Relaxed point defects in TaV5C4 (C2/m)

Each is one defect in a periodic cell, named by the atoms that it adds and removes. Nearby atoms may have rearranged, and its site needn't be the most stable one. Unless it was free, the lattice is the bulk crystal's, which may come from another functional.

One interstitial H atom (C16HTa4V20), relaxed in r2SCAN with the lattice free:
41
Lattice="-4.8182 -1.4792 -5.713 6.4176 -4.4369 0.0114 -6.4181 -7.3954 -0.0113" pbc="T T T"
C -2.751 -10.376 -5.179
C -9.165 -8.896 -5.178
C -2.747 -7.422 -5.167
C -2.747 -4.462 -5.164
V -7.187 -8.9 -4.889
V -0.769 -7.419 -4.879
V -7.187 -5.941 -4.892
V -0.764 -4.461 -4.868
C -5.192 -8.897 -4.194
C -5.176 -5.94 -4.185
C 1.228 -4.462 -4.182
C -5.175 -2.982 -4.184
V -3.17 -11.837 -3.833
V -3.171 -8.914 -3.832
V -3.15 -5.946 -3.838
V -3.148 -2.976 -3.839
V -5.626 -7.412 -2.87
V 0.796 -5.949 -2.856
V -5.629 -4.462 -2.872
V 0.819 -2.981 -2.856
H -3.651 -10.378 -2.428
V -1.692 -10.381 -1.877
V -1.693 -7.412 -1.89
V -1.684 -4.459 -1.892
V -1.685 -1.512 -1.889
C -6.082 -8.899 -1.558
C -6.077 -5.942 -1.559
C 0.336 -7.418 -1.548
C 0.337 -4.461 -1.547
V -4.066 -8.903 -0.854
V 2.348 -7.414 -0.837
V -4.07 -5.943 -0.849
V 2.353 -4.456 -0.841
C -2.089 -8.896 -0.551
C -2.09 -5.939 -0.557
C -2.089 -2.983 -0.556
C 4.333 -4.465 -0.536
Ta -0.013 -8.898 -0.021
Ta -0.008 -5.939 -0.009
Ta -0.009 -2.982 -0.003
Ta -0.006 -0.025 -0.009

One interstitial B atom (BC28Ta7V35), relaxed in r2SCAN with the lattice free:
71
Lattice="-4.8481 -4.4446 -5.7485 6.427 -7.4012 0.0322 -8.0113 -1.4809 5.6779" pbc="T T T"
C -2.77 -7.421 -5.183
V -0.801 -10.377 -4.894
C 1.181 -10.377 -4.197
C -5.21 -5.939 -4.214
V -3.174 -8.909 -3.853
V -3.183 -5.953 -3.859
V 0.794 -8.905 -2.869
V -5.662 -7.421 -2.897
V 0.797 -5.968 -2.86
V -5.643 -4.453 -2.904
V -1.687 -10.367 -1.903
V -1.67 -7.39 -1.914
V -8.121 -5.948 -1.938
V -1.625 -4.435 -1.89
V -1.633 -1.524 -1.893
C -6.096 -8.9 -1.588
C -6.087 -5.939 -1.585
C 0.345 -10.378 -1.548
C 0.351 -7.421 -1.542
C 0.386 -4.465 -1.517
V -4.085 -11.858 -0.917
V -4.069 -8.897 -0.882
V -4.068 -5.943 -0.872
V -4.066 -2.981 -0.86
V 2.36 -7.421 -0.828
V 2.351 -4.459 -0.816
C -2.089 -8.883 -0.592
C -8.522 -7.432 -0.616
C -2.089 -5.952 -0.557
C -8.52 -4.458 -0.623
C 4.331 -7.412 -0.525
C -2.08 -2.982 -0.538
Ta -6.455 -10.378 -0.057
Ta -6.428 -4.46 -0.059
Ta -0.012 -8.904 -0.011
Ta -6.446 -7.419 -0.05
Ta -0.007 -5.947 0.005
Ta 0.004 -2.981 0.026
Ta -0.02 -0.013 -0.006
C -10.798 -5.95 0.442
C -4.372 -10.367 0.465
C 2.075 -8.902 0.547
C -4.358 -7.425 0.503
C -4.353 -4.462 0.511
C 2.072 -5.943 0.557
V -2.39 -10.42 0.83
V -8.801 -8.891 0.778
V -2.374 -7.443 0.812
V -8.817 -5.894 0.799
V -2.37 -4.473 0.818
V -2.369 -1.491 0.818
C -6.794 -8.901 1.485
C -0.363 -7.423 1.529
C -6.766 -5.944 1.498
C -0.357 -4.462 1.538
C -6.763 -2.981 1.502
V -4.766 -11.857 1.776
V -4.765 -8.888 1.834
V -4.752 -5.947 1.836
V -4.748 -2.98 1.847
V 1.675 -7.427 1.887
B -9.242 -4.459 2.32
V -0.79 -8.878 2.848
V -0.812 -5.935 2.845
V -7.299 -4.461 2.801
V -3.276 -7.436 3.805
V -3.281 -4.468 3.799
C -1.256 -7.42 4.159
C -7.63 -2.977 4.159
V -5.651 -2.979 4.857
C -3.68 -5.941 5.138

One interstitial N atom (C28NTa7V35), relaxed in r2SCAN with the lattice free:
71
Lattice="-4.8401 -4.4421 -5.732 6.4215 -7.3984 0.0292 -8.0073 -1.4804 5.6692" pbc="T T T"
C -2.755 -7.411 -5.176
V -0.774 -10.368 -4.891
C 1.19 -10.362 -4.195
C -5.228 -5.928 -4.224
V -3.163 -8.867 -3.838
V -3.225 -5.883 -3.815
V -3.232 -3.006 -3.818
V 0.776 -8.855 -2.862
V -5.65 -7.427 -2.891
V 0.778 -5.915 -2.854
V -5.497 -4.446 -2.862
N -3.623 -4.448 -2.395
V -1.678 -10.363 -1.883
V 4.754 -8.868 -1.875
V -1.673 -7.427 -1.886
V -8.106 -5.922 -1.923
V -1.728 -4.449 -1.844
C -6.07 -8.885 -1.571
C -6.097 -5.922 -1.584
C 0.329 -10.364 -1.55
C 0.356 -7.405 -1.535
C 0.376 -4.447 -1.535
V -4.06 -8.866 -0.859
V -4.038 -5.869 -0.913
V -4.037 -3.029 -0.916
V -4.066 -11.832 -0.844
V 2.362 -7.413 -0.834
V 2.369 -4.443 -0.827
C -2.078 -8.883 -0.55
C -8.506 -7.404 -0.591
C -8.504 -4.445 -0.585
C 4.341 -7.402 -0.545
C -2.067 -5.942 -0.526
C -2.069 -2.955 -0.533
Ta -6.423 -10.36 -0.044
Ta 0.012 -8.889 -0.004
Ta -6.417 -7.401 -0.038
Ta 0.011 -5.925 -0.003
Ta -6.432 -4.445 -0.018
Ta 0.011 -2.968 -0.009
C -4.344 -10.355 0.521
C -4.344 -7.425 0.535
C -10.773 -5.924 0.477
C -4.338 -4.448 0.53
C 2.085 -8.872 0.553
C 2.086 -5.919 0.556
V -2.366 -10.36 0.827
V -8.789 -8.883 0.788
V -2.369 -7.407 0.826
V -8.789 -5.926 0.784
V -2.365 -1.481 0.807
V -2.351 -4.45 0.862
C -6.782 -8.881 1.493
C -0.342 -7.406 1.532
C -6.77 -5.927 1.499
C -0.338 -4.444 1.533
C -6.764 -2.967 1.504
V -4.737 -5.939 1.837
V -4.728 -2.957 1.839
V -4.758 -8.913 1.865
V 1.696 -7.395 1.89
V -0.769 -8.887 2.844
V -0.778 -5.933 2.847
V -7.218 -4.451 2.82
V -3.264 -7.393 3.795
V -3.266 -4.437 3.805
C -7.647 -2.967 4.127
C -1.233 -7.4 4.155
V -5.649 -2.974 4.861
C -3.664 -5.918 5.135
Ta -1.594 -8.882 5.66

One interstitial He atom (C28HeTa7V35), relaxed in r2SCAN with the lattice free:
71
Lattice="-4.7744 -4.4517 -5.6905 6.4116 -7.4158 -0.0354 -8.0516 -1.4834 5.7574" pbc="T T T"
C -2.701 -7.387 -5.146
V -0.717 -10.372 -4.865
C 1.296 -10.367 -4.183
C -5.132 -5.913 -4.15
V -3.097 -8.874 -3.814
V -3.136 -5.906 -3.827
He -0.373 -5.917 -3.245
V 0.834 -8.891 -2.861
V -5.58 -7.398 -2.823
V -5.579 -4.432 -2.833
V -1.683 -10.371 -1.881
V 4.692 -8.88 -1.895
V -8.078 -5.932 -1.851
V -1.743 -7.449 -1.835
V -1.755 -4.381 -1.824
C 0.327 -7.398 -1.566
C 0.322 -4.435 -1.567
C 0.344 -10.363 -1.549
C -6.067 -8.883 -1.515
C -6.064 -5.917 -1.513
V -4.075 -11.846 -0.838
V -4.066 -8.882 -0.812
V 2.348 -7.401 -0.831
V -4.069 -5.911 -0.803
V 2.345 -4.443 -0.847
V -4.069 -2.94 -0.795
C 4.317 -7.398 -0.558
C -2.085 -8.899 -0.523
C -8.492 -7.4 -0.501
C -2.089 -5.916 -0.54
C -8.494 -4.431 -0.531
C -2.091 -2.932 -0.504
Ta -6.405 -10.377 0.022
Ta -0.001 -8.885 0.007
Ta -6.411 -7.404 0.037
Ta -0.012 -5.913 -0.013
Ta -6.404 -4.431 0.03
Ta -0.001 -2.944 -0.003
C -4.332 -10.376 0.558
C 2.069 -8.891 0.567
C -4.331 -7.401 0.575
C -10.753 -5.918 0.587
C 2.075 -5.917 0.551
C -4.335 -4.424 0.58
V -2.36 -10.371 0.834
V -8.763 -8.94 0.817
V -8.763 -5.861 0.808
V -2.355 -7.394 0.853
V -2.355 -4.437 0.87
V -2.363 -1.462 0.87
C -0.356 -7.397 1.543
C -0.349 -4.431 1.544
C -6.76 -8.891 1.573
C -6.769 -5.915 1.573
C -6.769 -2.952 1.578
V -4.726 -8.894 1.91
V 1.661 -7.395 1.877
V -4.738 -5.919 1.909
V -11.135 -4.446 1.934
V -4.75 -2.956 1.92
V -0.851 -8.881 2.855
V -0.823 -5.919 2.859
V -7.244 -4.426 2.893
V -6.761 -7.401 3.028
V -3.383 -7.397 3.845
V -3.311 -4.41 3.843
C -1.317 -7.399 4.161
C -7.729 -2.95 4.202
V -5.706 -2.952 4.908
C -3.724 -5.92 5.173
Ta -1.651 -8.876 5.702

One interstitial S atom (C28STa7V35), relaxed in r2SCAN with the lattice free:
71
Lattice="-4.8393 -4.4497 -5.7568 6.4385 -7.4149 0.0164 -8.0389 -1.4832 5.7229" pbc="T T T"
C -2.748 -7.422 -5.172
V -0.775 -10.379 -4.878
C 1.208 -10.379 -4.203
C -5.201 -5.936 -4.21
V -3.181 -5.941 -3.852
V -3.172 -8.905 -3.838
V 0.825 -8.894 -2.867
V -5.651 -7.427 -2.885
V -5.622 -4.455 -2.88
V -1.65 -10.383 -1.913
V -1.659 -7.403 -1.902
V -8.102 -5.94 -1.924
V 4.676 -8.871 -1.799
V -1.731 -4.5 -1.828
C -6.11 -8.908 -1.58
C -6.077 -5.941 -1.563
C 0.37 -10.384 -1.543
C 0.37 -7.417 -1.535
C 0.389 -4.466 -1.523
V -4.094 -11.875 -0.913
V -4.078 -8.901 -0.879
V 2.363 -7.416 -0.796
V -4.064 -5.946 -0.849
V 2.374 -4.46 -0.79
V -4.071 -2.967 -0.828
C -2.071 -8.876 -0.619
C -8.516 -7.45 -0.611
C -8.519 -4.455 -0.629
C 4.334 -7.388 -0.474
C -2.084 -5.981 -0.51
C -2.091 -2.978 -0.49
Ta -6.457 -10.383 -0.043
Ta 0.004 -8.911 0.006
Ta -6.439 -7.423 -0.026
Ta 6.427 -7.422 0.008
Ta 0.005 -5.944 0.015
Ta -6.417 -4.46 -0.024
Ta 0.011 -2.976 0.022
C -4.377 -10.371 0.473
C -4.35 -7.439 0.516
C -10.815 -5.941 0.487
C -4.343 -4.465 0.539
C 2.083 -8.897 0.569
C 2.076 -5.947 0.601
V -2.387 -10.377 0.726
V -8.823 -5.944 0.729
V -8.797 -8.893 0.821
V -2.363 -7.453 0.816
V -2.365 -4.469 0.849
V -2.369 -1.486 0.87
C -6.794 -8.902 1.517
C -0.366 -7.434 1.544
C -6.761 -5.951 1.528
C -6.769 -2.974 1.53
C -0.358 -4.462 1.553
V -4.826 -11.856 1.798
V -4.772 -8.897 1.858
V 1.663 -7.431 1.908
V -4.727 -5.958 1.873
V -4.73 -2.982 1.884
S -9.067 -4.441 2.419
V -0.769 -8.905 2.884
V -7.181 -7.434 2.873
V -0.83 -5.945 2.864
V -6.772 -4.466 2.988
V -3.335 -4.47 3.834
V -3.322 -7.435 3.864
C -1.29 -7.43 4.18
C -7.664 -2.976 4.194
V -5.662 -2.988 4.904
C -3.698 -5.94 5.198

One interstitial Ni atom (C28NiTa7V35), relaxed in r2SCAN with the lattice free:
71
Lattice="-4.6931 -4.4598 -5.6218 6.4099 -7.4352 -0.1209 -8.1245 -1.4865 5.8651" pbc="T T T"
Ta -4.649 -4.47 -5.563
C -2.574 -7.504 -5.18
V -0.623 -10.424 -4.897
C 1.439 -10.438 -4.084
C -4.977 -5.934 -3.972
V -2.944 -8.953 -3.787
V -2.724 -6.107 -3.788
V 0.794 -8.921 -2.883
V 0.775 -5.949 -2.885
Ni -4.008 -4.485 -2.876
V -5.573 -7.447 -2.755
V -6.215 -4.454 -2.791
V 4.786 -8.914 -1.962
V -1.773 -10.372 -1.831
V -1.672 -7.43 -1.831
V -1.674 -4.464 -1.815
V -8.164 -5.961 -1.72
C 0.279 -10.404 -1.542
C 0.347 -7.435 -1.54
C 0.356 -4.462 -1.533
C -6.056 -8.936 -1.418
C -6.122 -5.948 -1.422
V 2.351 -7.449 -0.906
V 2.36 -4.489 -0.917
V -4.067 -3 -0.766
V -4.058 -11.897 -0.734
V -4.062 -8.887 -0.741
V -4.072 -5.926 -0.747
C 4.355 -7.441 -0.635
C -2.085 -8.889 -0.475
C -2.076 -5.949 -0.488
C -2.066 -2.978 -0.512
C -8.486 -7.47 -0.399
C -8.511 -4.453 -0.367
Ta 0.004 -8.919 0.012
Ta 0.017 -5.955 0.024
Ta 0.019 -2.977 0.037
Ta -6.416 -7.432 0.116
Ta -6.434 -4.456 0.138
Ta -6.388 -10.424 0.151
C 2.096 -8.928 0.491
C 2.11 -5.966 0.476
C -4.301 -10.343 0.6
C -4.326 -7.419 0.642
C -4.333 -4.464 0.628
C -10.673 -5.957 0.758
V -2.327 -10.383 0.892
V -2.341 -7.418 0.902
V -2.336 -4.455 0.892
V -2.352 -1.488 0.858
V -8.725 -8.966 0.964
V -8.735 -5.962 0.993
C -0.298 -7.435 1.582
C -0.3 -4.463 1.583
C -6.734 -8.926 1.696
C -6.742 -5.952 1.693
C -6.729 -2.971 1.697
V 1.793 -7.447 1.846
V -4.717 -8.878 1.983
V -4.734 -5.938 1.971
V -4.706 -2.989 1.96
V -10.874 -4.317 2.097
V -0.81 -8.913 2.892
V -0.806 -5.958 2.883
V -7.32 -4.464 2.989
V -3.337 -7.465 3.894
V -3.372 -4.486 3.876
C -1.34 -7.446 4.216
C -7.752 -2.973 4.338
V -5.773 -2.991 4.981
C -3.768 -5.968 5.189

One interstitial F atom (C28FTa7V35, net moment 0.1 μB), relaxed in r2SCAN with the lattice free:
71
Lattice="-4.8605 -4.4576 -5.7532 6.4388 -7.405 0.0233 -8.0372 -1.484 5.6846" pbc="T T T"
C -2.729 -7.407 -5.233
V -0.923 -10.414 -4.923
C -5.126 -5.878 -4.23
F 1.693 -10.361 -4.096
V -3.148 -8.866 -3.893
V -3.119 -5.918 -3.917
C -1.173 -11.825 -3.402
V -5.613 -7.456 -2.91
V 0.808 -8.71 -2.802
V -5.755 -4.586 -2.849
V -1.524 -10.388 -1.988
V -8.05 -5.863 -1.99
V 4.775 -8.874 -1.878
V -1.668 -7.387 -1.936
V -1.64 -4.445 -1.918
C 0.495 -10.348 -1.61
C -6.052 -8.889 -1.598
C 0.369 -7.371 -1.56
C -6.023 -5.93 -1.567
C 0.388 -4.424 -1.564
V -4.047 -11.845 -0.9
V -4.006 -8.852 -0.901
V 2.408 -7.404 -0.923
V 2.408 -4.398 -0.9
V -4.029 -5.919 -0.84
V -4.03 -2.949 -0.827
C -2.045 -8.858 -0.619
C -8.491 -7.422 -0.633
C -2.062 -5.92 -0.572
C -8.476 -4.426 -0.629
C -2.051 -2.961 -0.575
C 4.389 -7.367 -0.548
Ta -6.382 -10.312 -0.161
Ta -6.415 -7.393 -0.055
Ta 0.019 -8.874 -0.006
Ta 0.022 -5.907 -0.027
Ta -6.398 -4.43 -0.01
Ta 0.028 -2.954 -0.012
C -10.757 -5.931 0.438
C -4.314 -10.35 0.468
C 2.115 -8.882 0.508
C -4.322 -7.399 0.506
C 2.099 -5.9 0.466
C -4.318 -4.44 0.534
V -2.328 -10.353 0.736
V -8.772 -5.927 0.73
V -8.766 -8.925 0.759
V -2.34 -7.396 0.803
V -2.333 -4.421 0.812
V -2.329 -1.375 0.855
C -6.749 -8.917 1.471
C -0.35 -7.387 1.495
C -6.773 -5.917 1.477
C -0.324 -4.423 1.507
C -6.77 -2.95 1.485
V -4.721 -8.883 1.81
V 1.749 -7.404 1.818
V -4.744 -5.924 1.856
V -10.682 -4.435 1.887
V -4.727 -2.97 1.855
V -0.752 -8.856 2.798
V -7.231 -7.362 2.778
V -0.74 -5.915 2.807
V -7.301 -4.421 2.784
V -3.216 -7.376 3.831
V -3.258 -4.411 3.787
C -7.645 -2.945 4.122
C -1.182 -7.386 4.153
V -5.593 -2.986 4.812
C -3.635 -5.911 5.139
Ta -7.954 -1.521 5.552

One interstitial O atom (C28OTa7V35), relaxed in r2SCAN with the lattice free:
71
Lattice="-4.818 -4.4387 -5.7095 6.4198 -7.3992 0.011 -8.0205 -1.4797 5.6889" pbc="T T T"
C -2.737 -7.378 -5.168
V -0.737 -10.33 -4.858
C 1.268 -10.339 -4.178
C -5.178 -5.898 -4.185
V -3.124 -5.884 -3.861
V -3.148 -8.864 -3.816
O -1.13 -5.898 -3.339
V -5.61 -7.381 -2.869
V -5.593 -4.422 -2.87
V 0.862 -8.869 -2.847
V -1.651 -10.332 -1.894
V 4.743 -8.879 -1.885
V -1.649 -7.358 -1.933
V -8.086 -5.896 -1.879
V -1.653 -4.444 -1.928
C -6.072 -8.859 -1.561
C 0.395 -7.377 -1.552
C -6.061 -5.9 -1.556
C 0.392 -4.427 -1.552
C 0.375 -10.341 -1.543
V -4.039 -11.821 -0.863
V -4.035 -8.866 -0.872
V -4.041 -5.897 -0.865
V -4.041 -2.94 -0.85
V 2.385 -7.379 -0.818
V 2.39 -4.426 -0.816
C -2.055 -8.872 -0.567
C -8.485 -7.375 -0.557
C -2.056 -5.903 -0.563
C -8.477 -4.409 -0.575
C -2.063 -2.938 -0.563
C 4.349 -7.384 -0.541
Ta -6.406 -10.337 -0.025
Ta 0.024 -8.862 -0.011
Ta -6.391 -7.382 -0.019
Ta 0.028 -5.902 -0.005
Ta -6.399 -4.427 -0.013
Ta 0.014 -2.94 -0.011
C -4.319 -10.348 0.506
C -4.308 -7.383 0.511
C -10.757 -5.883 0.491
C -4.315 -4.416 0.521
C 2.096 -8.873 0.565
C 2.101 -5.903 0.57
V -2.338 -10.349 0.814
V -2.333 -7.388 0.786
V -8.785 -5.923 0.838
V -2.336 -4.42 0.796
V -2.344 -1.469 0.821
V -8.787 -8.825 0.855
C -6.74 -8.861 1.521
C -0.34 -7.382 1.523
C -6.742 -5.903 1.524
C -0.35 -4.42 1.521
C -6.752 -2.943 1.515
V -4.729 -11.804 1.854
V -4.702 -8.863 1.852
V 1.683 -7.388 1.893
V -4.692 -5.908 1.862
V -4.722 -2.949 1.868
V -0.808 -8.856 2.833
V -0.817 -5.902 2.834
V -7.156 -4.416 2.843
V -6.787 -7.382 2.957
V -3.332 -7.382 3.804
V -3.29 -4.417 3.836
C -1.26 -7.379 4.139
C -7.67 -2.944 4.136
V -5.654 -2.941 4.83
C -3.667 -5.908 5.156
Ta -1.595 -8.858 5.679
